Relaxed structures from a DFT study of a Si dangling bond (backed by three Si) near the interface of SiO2 on Si0.75Ge0.25(001) strained to Si

They can include metastable forms and reference structures, such as a clean host or a free molecule. Learned potentials proposed many of the starting structures, and made any amorphous part.

A reaction's end (ClGe20H6O69Si113, net moment 1 μB), relaxed in r2SCAN under constraints:
209
Lattice="10.8886 0 0 0 10.8886 0 0.5327 0.1803 30.2467" pbc="T T T"
O 2.821 8.177 0.112
O 8.355 2.674 0.215
Si 1.669 7.083 0.582
Si 3.949 9.295 0.588
Si 1.295 1.266 0.738
Si 7.247 1.562 0.735
Si 4.396 4.15 0.654
Si 9.479 3.722 0.824
Si 9.231 9.154 0.917
Si 7.607 7.455 1.158
Si 2.822 5.43 1.872
Si 2.862 0.022 1.954
Si 5.701 2.784 2.035
Si 8.399 5.46 2.008
Si 0.169 8.181 2.017
Si 5.574 8.214 1.963
Si 8.278 10.896 2.139
Si 0.07 2.589 2.203
Si 4.238 1.409 3.313
Si 1.521 4.068 3.334
Si 4.217 6.783 3.286
Si 7.026 4.131 3.416
Si 9.728 6.799 3.402
Si 6.863 9.546 3.427
Si 1.526 9.555 3.368
Si 9.627 1.29 3.557
Si 2.9 2.755 4.709
Si 2.905 8.178 4.69
Si 8.317 8.184 4.714
Ge 5.528 0.043 4.798
Si 8.333 2.76 4.817
Ge 0.181 5.411 4.788
Ge 5.562 5.447 4.751
Ge 0.147 10.813 4.852
Ge 1.542 1.397 6.156
Ge 6.95 1.412 6.202
Si 4.214 4.076 6.16
Si 9.69 4.069 6.201
Ge 1.569 6.837 6.158
Ge 6.97 6.843 6.157
Si 4.186 9.516 6.159
Si 9.63 9.469 6.203
Si 8.326 5.435 7.536
Si 0.139 8.154 7.547
Si 5.57 8.199 7.538
Si 2.864 10.879 7.544
Si 0.151 2.726 7.568
Si 5.568 2.763 7.565
Si 2.901 5.445 7.555
Si 8.318 10.885 7.558
Si 4.204 1.386 8.884
Si 9.661 1.371 8.927
Si 1.538 4.07 8.904
Si 6.97 4.089 8.912
Si 4.231 6.834 8.921
Si 9.672 6.795 8.896
Si 1.499 9.518 8.899
Si 6.941 9.536 8.906
Si 8.317 8.165 10.234
Si 2.903 2.742 10.284
Si 8.321 2.749 10.3
Ge 5.596 5.444 10.305
Ge 11.024 5.404 10.28
Si 2.871 8.202 10.283
Ge 5.545 10.912 10.277
Ge 11.016 10.862 10.308
Ge 1.552 1.375 11.692
Ge 6.91 1.42 11.709
Si 4.239 4.073 11.705
Si 9.675 4.066 11.714
Ge 1.533 6.794 11.681
Ge 6.998 6.836 11.712
Si 9.615 9.476 11.658
Si 4.185 9.57 11.691
Si 10.954 8.103 13.016
Si 5.574 8.24 13.007
Si 8.24 10.828 12.994
Si 11.056 2.721 13.06
Si 2.928 5.435 13.078
Si 8.355 5.433 13.108
Si 2.877 10.906 13.143
Si 5.557 2.786 13.17
Si 9.62 1.293 14.259
Si 1.435 9.432 14.32
Si 1.571 4.062 14.419
Si 4.282 6.891 14.38
Si 6.896 9.533 14.436
Si 6.995 4.138 14.514
Si 9.666 6.802 14.511
Si 4.203 1.424 14.566
Si 10.914 10.755 15.588
Si 8.392 2.655 15.714
Si 2.817 8.161 15.708
Ge 11.107 5.413 15.833
Ge 5.784 5.745 15.848
Si 8.29 8.226 15.809
Ge 5.596 10.922 15.912
Si 3.045 2.978 15.95
O 1.096 0.898 16.284
Si 10.097 3.615 16.997
Si 4.223 4.609 17.089
Si 1.829 6.58 17.136
Si 3.967 9.621 17.095
Si 9.437 9.763 17.102
Si 7.314 1.165 17.16
Si 0.834 2.002 17.442
O 2.34 2.622 17.452
Ge 6.948 7.192 17.498
O 3.044 5.611 17.661
O 8.385 10.909 17.66
H 3.038 10.546 17.803
O 5.031 3.983 18.357
H 9.671 3.977 18.361
O 10.011 8.975 18.425
O 6.816 2.013 18.463
O 1.123 7.223 18.455
Si 5.347 8.576 18.611
O 0.345 1.184 18.752
Si 6.334 3.414 19.114
O 7.562 4.482 19.147
O 9.603 6.423 19.185
Si 10.643 7.679 19.176
Si 8.019 6.039 19.366
O 5.936 9.872 19.456
O 4.76 7.546 19.758
Si 10.933 1.236 20.335
O 5.86 3.126 20.617
O 9.337 1.18 20.674
O 11.035 8.144 20.676
O 0.675 2.615 20.863
O 7.74 6.359 20.947
O 4.646 0.813 21.021
Si 5.637 10.431 20.953
O 0.705 10.785 20.982
O 3.263 3.001 21.22
Si 4.561 7.688 21.364
Si 4.717 2.37 21.465
O 1.578 4.983 21.614
Si 10.928 9.451 21.623
O 7.039 10.918 21.565
O 3.038 7.278 21.717
Si 8.597 0.284 21.816
Si 1.779 3.362 21.767
O 4.927 9.219 21.775
O 9.349 9.739 21.874
O 5.518 6.694 22.195
Si 7.018 6.136 22.385
Si 2.328 6.079 22.539
O 6.99 4.578 22.84
O 5.199 2.564 23.003
O 0.771 9.169 23.026
O 8.749 1.044 23.228
O 1.516 2.825 23.265
O 3.462 5.234 23.331
O 7.722 6.984 23.569
O 1.352 6.698 23.661
Si 6.204 3.545 23.819
H 1.99 3.212 24.009
Si 0.665 8.058 24.19
O 10.034 7.707 24.515
Si 8.063 1.241 24.67
O 7.223 2.623 24.665
O 5.352 4.416 24.888
Si 3.903 5.119 24.872
Si 8.56 7.26 24.923
O 7.093 10.853 24.983
O 2.763 4.158 25.53
O 3.975 6.587 25.535
O 1.36 8.624 25.518
O 9.271 1.385 25.741
O 8.631 5.887 25.797
O 7.939 8.497 25.77
O 5.404 8.834 25.907
Si 6.818 9.639 26.032
H 2.777 10.633 26.138
O 0.72 2.673 26.341
Si 4.514 7.665 26.619
Si 2.122 9.439 26.682
Si 10.121 2.214 26.833
Si 1.982 3.567 26.817
O 9.332 3.596 27.152
Si 8.904 5.166 27.224
O 3.242 8.416 27.291
O 6.861 10.381 27.48
O 2.998 2.615 27.635
O 5.131 4.171 27.648
O 1.565 4.823 27.733
O 5.377 6.812 27.7
O 1.046 9.914 27.808
O 5.27 1.492 28.034
O 7.517 5.196 28.046
O 10.111 5.986 27.964
O 10.331 1.173 28.079
Si 4.45 2.848 28.298
Si 5.947 5.419 28.305
Si 6.12 0.275 28.683
Cl 7.87 7.996 28.724
Si 0.548 5.518 28.778
Si 11.022 10.787 28.812
H 8.878 8.903 28.878
O 1.355 6.717 29.514
O 9.912 9.764 29.498
O 5.131 10.157 29.486
O 7.216 0.931 29.674
O 10.956 4.404 29.838
O 4.347 3.171 29.881
O 5.715 5.403 29.916
H 2.325 2.405 30.003
O 0.948 0.358 30.114

A reaction's end (ClGe20H6O69Si113, net moment 1 μB), relaxed in r2SCAN:
209
Lattice="10.8886 0 0 0 10.8886 0 0.5327 0.1803 30.2467" pbc="T T T"
O 2.839 8.193 0.147
O 8.354 2.704 0.234
Si 4.433 4.123 0.624
Si 1.679 7.093 0.581
Si 3.958 9.32 0.618
Si 7.263 1.569 0.739
Si 1.333 1.345 0.762
Si 9.476 3.759 0.834
Si 7.534 7.488 0.893
Si 9.254 9.187 0.861
Si 2.836 5.418 1.842
Si 2.865 0.051 1.978
Si 5.716 2.787 2.047
Si 8.361 5.523 1.952
Si 0.172 8.206 2.009
Si 5.588 8.233 1.995
Si 8.297 0.012 2.14
Si 0.044 2.609 2.227
Si 4.248 1.423 3.331
Si 1.517 4.086 3.327
Si 4.214 6.78 3.278
Si 7.03 4.165 3.399
Si 9.725 6.819 3.381
Si 1.524 9.572 3.372
Si 6.864 9.586 3.445
Si 9.613 1.304 3.575
Si 2.896 2.774 4.714
Ge 5.556 5.453 4.749
Si 2.901 8.183 4.684
Si 8.317 8.202 4.719
Ge 5.524 0.054 4.821
Si 8.32 2.786 4.818
Ge 0.158 5.425 4.775
Ge 0.145 10.828 4.855
Ge 1.552 6.849 6.147
Ge 1.54 1.408 6.159
Ge 6.945 1.434 6.208
Si 4.21 4.088 6.165
Si 9.683 4.081 6.204
Ge 6.963 6.851 6.152
Si 4.178 9.516 6.164
Si 9.63 9.486 6.205
Si 8.319 5.447 7.539
Si 2.887 5.457 7.55
Si 5.567 8.205 7.542
Si 2.858 10.885 7.546
Si 0.147 2.736 7.57
Si 5.558 2.774 7.574
Si 11.019 8.163 7.55
Si 8.312 10.898 7.56
Si 4.196 1.391 8.888
Si 9.656 1.38 8.929
Si 1.532 4.079 8.906
Si 6.963 4.099 8.916
Si 4.221 6.841 8.92
Si 9.666 6.804 8.9
Si 1.491 9.527 8.903
Si 6.935 9.546 8.909
Si 8.309 8.173 10.237
Si 2.894 2.748 10.287
Si 8.313 2.756 10.303
Ge 11.017 5.41 10.283
Ge 5.585 5.45 10.307
Si 2.864 8.209 10.286
Ge 5.537 10.918 10.281
Ge 11.008 10.869 10.312
Ge 1.544 1.38 11.695
Ge 6.903 1.425 11.712
Si 4.231 4.076 11.708
Si 9.668 4.071 11.717
Ge 1.526 6.799 11.683
Ge 6.988 6.841 11.711
Si 9.607 9.482 11.661
Si 4.177 9.575 11.694
Si 10.946 8.107 13.017
Si 5.565 8.243 13.01
Si 8.23 10.831 12.998
Si 11.047 2.724 13.063
Si 2.92 5.438 13.08
Si 8.345 5.437 13.108
Si 2.869 10.91 13.146
Si 5.548 2.788 13.173
Si 9.611 1.294 14.262
Si 1.427 9.435 14.322
Si 1.563 4.063 14.42
Si 4.276 6.892 14.382
Si 6.887 9.534 14.44
Si 6.987 4.14 14.515
Si 9.656 6.805 14.511
Si 4.195 1.424 14.571
Si 10.905 10.756 15.592
Si 8.381 2.655 15.716
Si 2.81 8.162 15.708
Ge 11.097 5.414 15.83
Si 8.28 8.226 15.814
Ge 5.777 5.745 15.85
Ge 5.585 10.92 15.918
Si 3.035 2.978 15.953
O 1.086 0.903 16.283
Si 10.085 3.619 16.996
Si 4.215 4.608 17.091
Si 1.821 6.579 17.131
Si 3.958 9.614 17.102
Si 9.428 9.762 17.107
Si 7.304 1.164 17.163
Si 0.822 2.006 17.442
O 2.329 2.625 17.453
Ge 6.943 7.185 17.505
O 3.035 5.611 17.658
O 8.376 10.909 17.661
H 3.028 10.538 17.81
O 5.021 3.983 18.359
H 9.659 3.982 18.36
O 1.112 7.222 18.447
O 10 8.972 18.428
O 6.804 2.011 18.464
Si 5.335 8.561 18.619
O 11.216 1.187 18.748
Si 6.321 3.409 19.12
O 7.55 4.476 19.156
O 9.596 6.419 19.186
Si 10.636 7.675 19.177
Si 8.013 6.031 19.376
O 5.923 9.857 19.461
O 4.753 7.527 19.764
Si 10.921 1.231 20.334
O 5.841 3.113 20.618
O 9.328 1.166 20.678
O 11.039 8.137 20.672
O 0.661 2.608 20.865
O 4.643 0.792 21.035
O 7.742 6.348 20.958
Si 5.632 10.408 20.963
O 0.705 10.78 20.967
O 3.249 2.975 21.233
Si 4.558 7.661 21.373
Si 4.706 2.351 21.474
O 1.566 4.971 21.609
Si 10.938 9.445 21.618
O 7.039 10.888 21.569
O 3.034 7.26 21.727
Si 8.595 0.263 21.821
Si 1.766 3.351 21.773
O 4.93 9.191 21.784
O 9.359 9.726 21.876
O 5.513 6.657 22.196
Si 7.018 6.109 22.395
Si 2.311 6.064 22.544
O 7.008 4.545 22.838
O 5.199 2.548 23.008
O 0.801 9.17 23.011
O 8.738 1.019 23.233
O 1.49 2.821 23.271
O 3.437 5.203 23.329
O 7.707 6.957 23.586
O 1.325 6.688 23.656
Si 6.215 3.519 23.822
H 1.97 3.195 24.017
Si 0.66 8.065 24.179
O 10.007 7.769 24.465
Si 8.084 1.215 24.689
O 7.213 2.581 24.677
O 5.367 4.418 24.871
Si 3.912 5.111 24.862
Si 8.576 7.232 24.923
O 7.158 10.805 25.049
O 3.977 6.596 25.485
O 1.351 8.613 25.514
O 2.797 4.149 25.553
O 9.315 1.39 25.723
O 8.738 5.842 25.753
O 7.909 8.386 25.852
O 5.403 8.837 25.899
Si 6.841 9.585 26.079
H 2.826 10.596 26.056
O 0.765 2.66 26.333
Si 4.513 7.656 26.589
Si 2.146 9.442 26.652
Si 10.165 2.204 26.823
Si 2.018 3.549 26.835
O 9.379 3.582 27.15
Si 8.945 5.144 27.2
O 3.245 8.401 27.271
H 9.979 8.486 27.278
O 5.158 4.15 27.628
O 6.891 10.266 27.554
O 3.03 2.595 27.657
O 5.364 6.781 27.655
O 1.584 4.802 27.754
O 1.122 9.973 27.789
O 5.326 1.453 27.969
O 7.529 5.176 27.962
O 10.119 5.97 27.986
O 10.356 1.187 28.076
Si 4.509 2.809 28.27
Si 5.972 5.412 28.269
Si 6.15 0.254 28.691
Si 0.569 5.516 28.785
Si 11.087 10.821 28.808
Cl 7.714 7.827 29.113
O 1.373 6.728 29.509
O 10.017 9.837 29.534
O 5.13 10.193 29.524
O 7.227 0.951 29.677
O 4.461 3.099 29.864
O 10.987 4.418 29.868
O 5.746 5.378 29.886
O 1.104 0.472 30.022
H 2.399 2.592 30.162

A reaction's end (ClGe20H5O69Si113), relaxed in r2SCAN:
208
Lattice="10.8886 0 0 0 10.8886 0 0.5327 0.1803 30.2467" pbc="T T T"
O 2.831 8.19 0.143
O 8.342 2.705 0.23
Si 4.423 4.124 0.622
Si 1.669 7.093 0.577
Si 3.951 9.317 0.616
Si 1.323 1.326 0.741
Si 7.253 1.57 0.739
Si 9.464 3.761 0.825
Si 7.523 7.485 0.891
Si 9.237 9.185 0.856
Si 2.827 5.417 1.839
Si 2.857 0.049 1.973
Si 5.705 2.787 2.045
Si 8.352 5.521 1.95
Si 0.161 8.207 2.002
Si 5.578 8.23 1.993
Si 8.287 10.9 2.138
Si 10.926 2.601 2.206
Si 4.238 1.421 3.327
Si 1.508 4.079 3.316
Si 4.204 6.778 3.276
Si 7.02 4.163 3.396
Si 9.717 6.818 3.377
Si 1.514 9.57 3.366
Si 6.856 9.583 3.443
Si 9.607 1.304 3.567
Si 2.886 2.771 4.709
Ge 5.548 5.452 4.747
Si 2.891 8.181 4.68
Si 8.309 8.2 4.716
Ge 5.515 0.052 4.818
Si 8.314 2.784 4.813
Ge 0.15 5.42 4.767
Ge 0.137 10.827 4.85
Ge 1.543 6.845 6.142
Ge 6.956 6.85 6.149
Ge 1.532 1.406 6.155
Ge 6.938 1.431 6.203
Si 4.201 4.086 6.16
Si 9.675 4.079 6.199
Si 4.17 9.514 6.16
Si 9.623 9.485 6.201
Si 8.312 5.446 7.535
Si 2.879 5.455 7.546
Si 5.559 8.203 7.539
Si 11.012 8.161 7.545
Si 2.85 10.884 7.543
Si 0.139 2.734 7.566
Si 5.551 2.772 7.569
Si 8.304 10.896 7.556
Si 4.189 1.389 8.885
Si 9.649 1.379 8.926
Si 1.525 4.077 8.903
Si 6.956 4.097 8.912
Si 4.214 6.839 8.917
Si 9.659 6.802 8.896
Si 1.484 9.524 8.899
Si 6.928 9.544 8.905
Si 8.302 8.171 10.233
Si 2.887 2.746 10.283
Si 8.306 2.754 10.3
Ge 5.578 5.448 10.303
Ge 11.011 5.408 10.28
Si 2.857 8.207 10.283
Ge 5.531 10.916 10.278
Ge 11.001 10.867 10.308
Ge 1.538 1.378 11.692
Ge 6.896 1.423 11.709
Si 4.224 4.074 11.705
Si 9.662 4.069 11.714
Ge 1.52 6.797 11.681
Ge 6.982 6.839 11.709
Si 9.601 9.48 11.658
Si 4.171 9.573 11.691
Si 10.94 8.105 13.015
Si 5.56 8.241 13.008
Si 8.225 10.829 12.995
Si 11.042 2.722 13.059
Si 2.914 5.437 13.078
Si 8.339 5.436 13.106
Si 2.863 10.908 13.143
Si 5.542 2.786 13.17
Si 9.606 1.292 14.258
Si 1.422 9.432 14.32
Si 1.558 4.061 14.419
Si 4.271 6.89 14.38
Si 6.882 9.532 14.439
Si 6.981 4.138 14.513
Si 9.651 6.803 14.509
Si 4.189 1.423 14.569
Si 10.9 10.754 15.589
Si 8.377 2.653 15.712
Si 2.805 8.16 15.706
Ge 11.091 5.412 15.829
Ge 5.772 5.743 15.85
Si 8.275 8.224 15.812
Ge 5.58 10.919 15.915
Si 3.03 2.976 15.953
O 1.081 0.902 16.278
Si 10.08 3.616 16.994
Si 4.21 4.606 17.091
Si 1.816 6.577 17.13
Si 3.954 9.613 17.1
Si 9.424 9.761 17.105
Si 7.3 1.163 17.16
Si 0.816 2.002 17.44
O 2.323 2.622 17.452
Ge 6.939 7.183 17.505
O 3.03 5.61 17.657
O 8.371 10.907 17.659
H 3.023 10.537 17.806
O 5.017 3.983 18.36
H 9.65 3.979 18.357
O 1.108 7.221 18.446
O 9.995 8.971 18.427
O 6.802 2.013 18.461
Si 5.332 8.561 18.616
O 11.21 1.177 18.743
Si 6.318 3.409 19.12
O 7.545 4.478 19.162
O 9.592 6.418 19.186
Si 10.632 7.674 19.175
Si 8.009 6.032 19.381
O 5.922 9.855 19.46
O 4.75 7.526 19.76
Si 10.921 1.224 20.33
O 5.84 3.109 20.618
O 9.328 1.163 20.678
O 11.035 8.134 20.671
O 0.664 2.602 20.854
O 4.644 0.787 21.037
O 7.745 6.351 20.965
Si 5.633 10.404 20.963
O 0.705 10.775 20.967
O 3.25 2.966 21.237
Si 4.556 7.658 21.37
Si 4.708 2.346 21.476
O 1.571 4.965 21.591
Si 10.936 9.442 21.619
O 7.039 10.884 21.568
O 3.031 7.259 21.722
Si 8.594 0.262 21.822
Si 1.765 3.347 21.765
O 4.932 9.186 21.783
O 9.359 9.725 21.88
O 5.508 6.65 22.19
Si 7.015 6.112 22.4
Si 2.309 6.057 22.531
O 7.011 4.548 22.845
O 5.204 2.545 23.008
O 0.798 9.162 23.012
O 8.736 1.021 23.233
O 1.478 2.825 23.265
O 3.435 5.202 23.322
O 1.313 6.672 23.638
O 7.687 6.971 23.596
Si 6.215 3.519 23.825
H 1.958 3.2 24.011
Si 0.655 8.047 24.171
O 10.003 7.754 24.463
Si 8.084 1.214 24.691
O 7.21 2.579 24.682
O 5.361 4.417 24.87
Si 3.909 5.113 24.856
Si 8.569 7.232 24.928
O 7.166 10.799 25.051
O 2.79 4.157 25.548
O 3.977 6.599 25.477
O 1.351 8.578 25.509
O 9.314 1.392 25.724
O 8.721 5.835 25.747
O 7.941 8.393 25.877
O 5.42 8.826 25.898
Si 6.854 9.581 26.086
H 2.781 10.595 26.064
O 0.764 2.661 26.327
Si 4.515 7.654 26.585
Si 2.123 9.421 26.649
Si 10.166 2.206 26.824
Si 2.014 3.553 26.83
O 9.385 3.586 27.155
Si 8.943 5.147 27.198
O 3.248 8.404 27.265
O 3.028 2.598 27.648
O 5.163 4.145 27.627
O 6.89 10.269 27.557
O 5.36 6.775 27.652
O 1.577 4.803 27.75
O 1.065 9.919 27.77
O 5.316 1.45 27.972
O 7.531 5.174 27.967
O 10.119 5.99 27.963
O 10.362 1.185 28.073
Si 4.504 2.809 28.268
Si 5.972 5.409 28.269
Si 6.143 0.252 28.692
Si 0.559 5.524 28.774
Si 11.071 10.8 28.799
Cl 7.709 7.822 29.111
O 1.367 6.729 29.502
O 9.988 9.835 29.527
O 5.125 10.188 29.523
O 7.217 0.951 29.678
O 4.445 3.103 29.861
O 10.963 4.43 29.854
O 5.741 5.376 29.886
O 1.112 0.433 30.004
H 2.38 2.568 30.131

A reaction's end (ClGe20H6O69Si113, net moment 1 μB), relaxed in HSE06:
209
Lattice="10.8886 0 0 0 10.8886 0 0.5327 0.1803 30.2467" pbc="T T T"
O 2.826 8.177 0.147
O 8.343 2.681 0.241
Si 1.674 7.081 0.609
Si 3.94 9.307 0.623
Si 7.245 1.558 0.75
Si 4.423 4.148 0.666
Si 1.33 1.306 0.766
Si 9.472 3.719 0.85
Si 9.266 9.175 0.9
Si 7.637 7.486 1.242
Si 2.834 5.424 1.881
Si 2.856 0.027 1.991
Si 8.399 5.458 2.033
Si 0.171 8.181 2.039
Si 5.571 8.221 1.987
Si 5.709 2.78 2.058
Si 8.28 10.886 2.147
Si 0.051 2.573 2.226
Si 4.242 1.41 3.335
Si 1.522 4.056 3.335
Si 4.218 6.779 3.299
Si 7.029 4.131 3.437
Si 9.732 6.8 3.418
Si 1.526 9.548 3.391
Si 6.866 9.547 3.442
Si 9.608 1.282 3.578
Si 2.899 2.755 4.72
Si 2.909 8.174 4.703
Si 8.318 8.183 4.721
Ge 5.532 0.044 4.813
Si 8.33 2.759 4.835
Ge 0.189 5.404 4.792
Ge 5.561 5.446 4.764
Ge 0.14 10.808 4.863
Ge 1.539 1.395 6.162
Ge 6.949 1.413 6.218
Si 4.211 4.075 6.17
Si 9.694 4.067 6.208
Ge 1.57 6.832 6.167
Ge 6.97 6.843 6.165
Si 4.188 9.514 6.168
Si 9.625 9.464 6.215
Si 8.328 5.433 7.538
Si 5.569 8.199 7.545
Si 2.863 10.875 7.547
Si 0.15 2.725 7.574
Si 5.563 2.764 7.573
Si 2.901 5.442 7.563
Si 0.137 8.15 7.55
Si 8.318 10.883 7.566
Si 4.2 1.384 8.884
Si 9.659 1.371 8.929
Si 1.538 4.067 8.906
Si 6.971 4.088 8.911
Si 4.23 6.834 8.923
Si 9.671 6.793 8.896
Si 1.498 9.514 8.897
Si 6.941 9.534 8.909
Si 8.316 8.162 10.231
Si 2.901 2.739 10.281
Si 8.318 2.747 10.298
Ge 5.596 5.442 10.301
Ge 11.023 5.402 10.278
Si 2.868 8.201 10.281
Ge 5.543 10.911 10.275
Ge 11.014 10.858 10.304
Ge 1.551 1.371 11.686
Ge 6.907 1.418 11.708
Si 4.237 4.069 11.697
Si 9.671 4.064 11.707
Ge 1.53 6.793 11.679
Ge 6.995 6.835 11.707
Si 9.613 9.473 11.652
Si 4.179 9.569 11.685
Si 11.051 2.719 13.045
Si 10.95 8.105 13.01
Si 5.566 8.238 12.995
Si 8.239 10.82 12.986
Si 2.928 5.431 13.068
Si 8.351 5.43 13.097
Si 2.874 10.902 13.137
Si 5.55 2.784 13.163
Si 9.621 1.29 14.243
Si 1.434 9.432 14.314
Si 1.566 4.056 14.398
Si 4.277 6.889 14.367
Si 6.887 9.528 14.422
Si 6.989 4.136 14.498
Si 9.655 6.803 14.494
Si 4.195 1.42 14.556
Si 10.906 10.754 15.576
Si 8.386 2.65 15.685
Si 2.816 8.157 15.696
Ge 11.103 5.412 15.8
Ge 5.781 5.745 15.832
Si 8.271 8.217 15.793
Si 3.03 2.974 15.932
Ge 5.589 10.916 15.898
O 1.079 0.883 16.298
Si 10.086 3.619 16.96
Si 7.311 1.164 17.135
Si 4.213 4.603 17.065
Si 1.823 6.571 17.111
Si 3.966 9.611 17.088
Si 9.421 9.755 17.072
Si 0.82 2.011 17.428
O 2.325 2.625 17.428
Ge 6.939 7.183 17.494
O 3.036 5.605 17.635
O 8.379 10.906 17.629
H 3.036 10.536 17.789
O 5.03 3.98 18.326
H 9.649 3.993 18.316
O 6.815 2.02 18.431
O 1.106 7.21 18.424
O 10 8.959 18.384
Si 5.338 8.568 18.613
O 11.215 1.231 18.755
Si 6.325 3.411 19.091
O 7.552 4.478 19.142
Si 10.635 7.677 19.148
O 9.594 6.424 19.183
Si 8.015 6.03 19.364
O 5.927 9.862 19.455
O 4.757 7.546 19.767
Si 10.921 1.259 20.336
O 5.836 3.115 20.585
O 11.041 8.162 20.634
O 9.329 1.197 20.684
O 0.661 2.628 20.883
O 7.742 6.341 20.946
Si 5.633 10.425 20.947
O 4.639 0.803 21.009
O 0.696 10.801 20.959
O 3.25 2.986 21.227
Si 4.707 2.359 21.446
Si 4.569 7.688 21.373
O 1.588 4.98 21.634
Si 10.924 9.461 21.586
O 7.035 10.917 21.554
O 3.052 7.271 21.733
Si 8.592 0.278 21.805
Si 1.775 3.36 21.781
O 4.927 9.22 21.778
O 9.344 9.736 21.831
O 5.539 6.711 22.207
Si 7.031 6.133 22.388
Si 2.325 6.085 22.554
O 6.978 4.577 22.844
O 5.203 2.552 22.977
O 0.761 9.18 22.989
O 8.75 1.002 23.232
O 1.513 2.821 23.276
O 3.448 5.251 23.365
O 1.325 6.716 23.645
O 7.759 6.964 23.569
Si 6.199 3.525 23.803
H 1.973 3.206 24.025
Si 0.666 8.09 24.17
O 10.036 7.777 24.536
O 7.219 2.599 24.637
Si 8.072 1.229 24.668
O 5.337 4.369 24.882
Si 3.902 5.091 24.893
Si 8.58 7.264 24.927
O 7.111 10.84 25.008
O 1.406 8.661 25.466
O 2.757 4.148 25.555
O 4.009 6.54 25.584
O 9.276 1.403 25.731
O 8.696 5.89 25.791
O 7.905 8.458 25.797
O 5.396 8.821 25.912
Si 6.812 9.628 26.043
H 2.834 10.635 26.141
O 0.722 2.671 26.357
Si 4.506 7.663 26.627
Si 2.135 9.456 26.663
Si 10.122 2.21 26.84
Si 1.974 3.564 26.844
O 9.337 3.598 27.156
Si 8.928 5.168 27.222
O 3.231 8.404 27.283
O 6.815 10.346 27.5
O 5.129 4.176 27.641
O 2.995 2.628 27.671
O 5.399 6.843 27.744
O 1.548 4.819 27.754
O 1.045 9.932 27.758
O 5.266 1.486 28.025
O 7.516 5.226 28.002
O 10.107 5.984 28
O 10.319 1.168 28.072
Si 4.46 2.845 28.302
Si 5.955 5.399 28.307
H 6.699 7.767 28.497
Si 6.109 0.277 28.7
Si 0.547 5.516 28.81
Cl 7.917 8.071 28.833
Si 11.062 10.805 28.806
O 1.368 6.703 29.542
O 5.131 10.164 29.52
O 10.024 9.811 29.561
O 7.196 0.952 29.682
O 4.41 3.167 29.881
O 10.952 4.411 29.872
O 5.744 5.392 29.914
O 1.114 0.464 29.982
H 2.424 2.55 30.188
